Relaxed surfaces of Fe3Co4Mn2Pd9 (P4/mmm)

Miller indices refer to the conventional cell with roughly a = 2.8 Å, c = 30.0 Å. A slab's termination, or an adsorbate's site, needn't be the most stable one. Unless it was free, the lattice is the bulk crystal's, which may come from another functional.

A (001) slab (4 Co, 3 Fe, 2 Mn and 9 Pd atoms, net moment 26.9 μB), relaxed in r2SCAN with the first 12 atoms held:
18
Lattice="2.8423 0 0 0 2.8423 0 0 0 42.3511" pbc="T T F"
Fe 0 0 11.704
Co 1.421 1.421 13.145
Fe 0 0 14.553
Co 1.421 1.421 15.961
Fe 0 0 17.402
Co 1.421 1.421 18.759
Mn 0 0 20.289
Pd 1.421 1.421 21.966
Pd 0 0 23.935
Pd 1.421 1.421 25.817
Pd 0 0 27.691
Pd 1.421 1.421 29.573
Pd 1.421 1.421 7.17
Mn 0 0 8.811
Co 1.421 1.421 10.341
Pd 0 0 31.46
Pd 1.421 1.421 33.326
Pd 0 0 35.167

A (109) slab (20 Co, 15 Fe, 10 Mn and 45 Pd atoms, net moment 135.2 μB), relaxed in r2SCAN:
90
Lattice="2.8423 0 0 0 39.4562 0 0 0 24.1546" pbc="T T F"
Mn 0 4.46 6.747
Co 1.421 2.14 6.916
Pd 1.421 6.646 6.982
Fe 0 0.231 7.299
Pd 0 9.027 7.254
Pd 1.421 11.364 7.485
Co 1.421 37.692 7.608
Pd 0 13.689 7.723
Fe 0 35.745 7.781
Pd 1.421 16.028 7.965
Co 1.421 33.783 8.037
Fe 0 31.815 8.091
Pd 0 18.372 8.196
Mn 0 27.732 8.249
Co 1.421 29.897 8.265
Pd 1.421 20.709 8.377
Pd 1.421 25.507 8.429
Pd 0 23.053 8.469
Mn 0 2.515 8.91
Pd 1.421 4.718 8.956
Co 1.421 0.445 9.228
Pd 0 7.125 9.312
Fe 0 37.932 9.538
Pd 1.421 9.486 9.55
Pd 0 11.836 9.791
Co 1.421 35.925 9.776
Fe 0 33.939 9.947
Pd 1.421 14.19 10.031
Co 1.421 31.935 10.098
Fe 0 29.905 10.186
Pd 0 16.547 10.27
Co 1.421 27.931 10.362
Pd 1.421 18.906 10.495
Mn 0 25.837 10.556
Pd 0 21.259 10.687
Pd 1.421 23.654 10.767
Pd 1.421 2.878 11.1
Mn 0 0.699 11.27
Pd 0 5.276 11.357
Co 1.421 38.078 11.526
Pd 1.421 7.637 11.601
Pd 0 9.995 11.835
Fe 0 36.123 11.8
Co 1.421 34.094 11.945
Pd 1.421 12.357 12.077
Fe 0 32.085 12.077
Co 1.421 30.077 12.21
Pd 0 14.719 12.319
Fe 0 28.048 12.355
Pd 1.421 17.077 12.554
Co 1.421 26.093 12.629
Pd 0 19.439 12.797
Mn 0 24.015 12.885
Pd 1.421 21.836 13.055
Pd 1.421 1.061 13.388
Pd 0 3.456 13.468
Mn 0 38.333 13.599
Pd 1.421 5.808 13.659
Co 1.421 36.24 13.793
Pd 0 8.167 13.884
Fe 0 34.266 13.968
Pd 1.421 10.524 14.124
Co 1.421 32.236 14.056
Fe 0 30.231 14.207
Pd 0 12.878 14.364
Co 1.421 28.246 14.378
Pd 1.421 15.229 14.604
Fe 0 26.238 14.616
Pd 0 17.589 14.843
Co 1.421 24.27 14.927
Pd 1.421 19.996 15.199
Mn 0 22.2 15.245
Pd 0 1.661 15.686
Pd 1.421 38.664 15.726
Pd 1.421 4.006 15.778
Co 1.421 34.274 15.889
Mn 0 36.439 15.905
Pd 0 6.343 15.958
Co 1.421 30.387 16.118
Fe 0 32.356 16.064
Pd 1.421 8.686 16.19
Pd 0 11.025 16.432
Fe 0 28.426 16.374
Co 1.421 26.479 16.546
Pd 1.421 13.35 16.669
Pd 0 15.688 16.901
Fe 0 24.483 16.855
Pd 1.421 18.069 17.173
Co 1.421 22.574 17.239
Mn 0 20.255 17.407
